Relaxed structures from a DFT study of SiC adsorbed on Si-terminated C54-TiSi2(111)

They can include metastable forms and reference structures, such as a clean host or a free molecule. Learned potentials proposed many of the starting structures, and made any amorphous part.

A slab (CSi49Ti24), relaxed in rev-vdW-DF2 with the first 30 atoms held:
74
Lattice="11.8869 0 0 -3.2621 11.4608 0 0 0 20" pbc="T T F"
Si 0.07 2.651 6
Si 6.014 2.651 6
Si 2.945 6.471 6
Si 8.889 6.471 6
Si -0.123 10.292 6
Si 5.82 10.292 6
Si 3.042 1.896 6.934
Si 8.986 1.896 6.934
Si -0.026 5.716 6.934
Si 5.917 5.716 6.934
Si 2.849 9.536 6.934
Si 8.792 9.536 6.934
Ti 5.072 0.384 7.256
Ti 11.016 0.384 7.256
Ti 2.004 4.204 7.256
Ti 7.947 4.204 7.256
Ti -1.065 8.024 7.256
Ti 4.879 8.024 7.256
Ti -0.968 3.448 8.19
Ti 4.975 3.448 8.19
Ti 1.907 7.269 8.19
Ti 7.85 7.269 8.19
Ti -1.162 11.089 8.19
Ti 4.782 11.089 8.19
Si 1.062 1.936 8.512
Si 7.005 1.936 8.512
Si 3.937 5.757 8.512
Si 9.88 5.757 8.512
Si 0.868 9.577 8.512
Si 6.812 9.577 8.512
Si -2.144 8.849 9.449
Si 4.017 1.203 9.454
Si 9.938 1.209 9.456
Si 0.952 5.028 9.453
Si 6.868 5.037 9.452
Si 3.799 8.834 9.463
Si 2.928 3.438 9.739
Si 8.857 3.46 9.723
Si 5.798 7.274 9.724
Si 2.727 11.075 9.732
Si 8.661 11.098 9.712
Si -0.147 7.275 9.751
Si 5.895 2.704 10.539
Si 2.836 6.504 10.512
Si -0.24 10.322 10.536
Si 5.675 10.352 10.536
Si -0.041 2.699 10.579
Si 8.77 6.586 10.631
Ti -1.082 5.002 11.037
Ti 2.022 1.168 11.12
Ti 7.926 1.187 11.135
Ti 4.883 5.007 11.147
Ti 7.694 8.855 11.053
Ti 1.798 8.809 11.151
Ti 4.947 0.439 11.895
Ti 10.9 0.435 11.908
Ti 1.828 4.234 11.899
Ti 7.859 4.252 11.932
Ti -1.223 8.064 11.914
Ti 4.788 8.064 11.899
Si 9.82 2.695 12.241
Si 6.853 6.575 12.243
Si -2.322 10.336 12.208
Si 3.811 2.733 12.283
Si 3.644 10.366 12.251
Si 0.642 6.52 12.48
Si 0.45 2.275 12.948
Si 6.153 2.601 12.897
Si 3.036 6.452 12.853
Si 5.989 10.236 12.894
Si 0.01 10.254 12.898
C 9.845 4.408 13.005
Si 9.244 6.208 13.06
Si -0.283 4.558 13.693

A slab (CSi49Ti24), relaxed in rev-vdW-DF2 with the first 30 atoms held:
74
Lattice="11.8869 0 0 -3.2621 11.4608 0 0 0 20" pbc="T T F"
Si 0.07 2.651 6
Si 6.014 2.651 6
Si 2.945 6.471 6
Si 8.889 6.471 6
Si -0.123 10.292 6
Si 5.82 10.292 6
Si 3.042 1.896 6.934
Si 8.986 1.896 6.934
Si -0.026 5.716 6.934
Si 5.917 5.716 6.934
Si 2.849 9.536 6.934
Si 8.792 9.536 6.934
Ti 5.072 0.384 7.256
Ti 11.016 0.384 7.256
Ti 2.004 4.204 7.256
Ti 7.947 4.204 7.256
Ti -1.065 8.024 7.256
Ti 4.879 8.024 7.256
Ti -0.968 3.448 8.19
Ti 4.975 3.448 8.19
Ti 1.907 7.269 8.19
Ti 7.85 7.269 8.19
Ti -1.162 11.089 8.19
Ti 4.782 11.089 8.19
Si 1.062 1.936 8.512
Si 7.005 1.936 8.512
Si 3.937 5.757 8.512
Si 9.88 5.757 8.512
Si 0.868 9.577 8.512
Si 6.812 9.577 8.512
Si 6.863 5.017 9.45
Si 3.995 1.206 9.469
Si 9.944 1.219 9.463
Si 0.947 5.021 9.462
Si -2.161 8.832 9.453
Si 3.807 8.855 9.466
Si 8.861 3.461 9.711
Si -0.15 7.258 9.721
Si 5.782 7.254 9.725
Si 2.736 11.094 9.73
Si 8.65 11.088 9.728
Si 2.946 3.442 9.79
Si 5.898 2.679 10.511
Si 2.826 6.541 10.546
Si 8.754 6.507 10.547
Si -0.286 10.269 10.477
Si 5.695 10.358 10.547
Si -0.042 2.727 10.606
Ti 1.97 1.125 11.101
Ti 7.954 1.199 11.138
Ti -1.089 5.021 11.097
Ti 4.873 5.009 11.115
Ti 7.697 8.795 11.092
Ti 1.792 8.863 11.167
Ti 4.921 0.485 11.892
Ti 10.922 0.455 11.923
Ti 7.813 4.247 11.885
Ti 1.898 4.27 11.921
Ti -1.177 8.076 11.908
Ti 4.755 8.101 11.897
Si 0.775 6.553 12.241
Si 9.854 2.764 12.269
Si 6.705 6.555 12.261
Si -2.43 10.238 12.266
Si 3.628 10.414 12.277
Si 3.57 2.59 12.816
Si 6.01 2.722 12.848
Si 3.124 6.417 12.904
Si 9.054 6.415 12.909
Si 0.021 10.258 12.869
Si 5.982 10.255 12.904
C 3.045 0.75 13.028
Si 0.276 2.653 13.043
Si 1.299 0.609 13.792
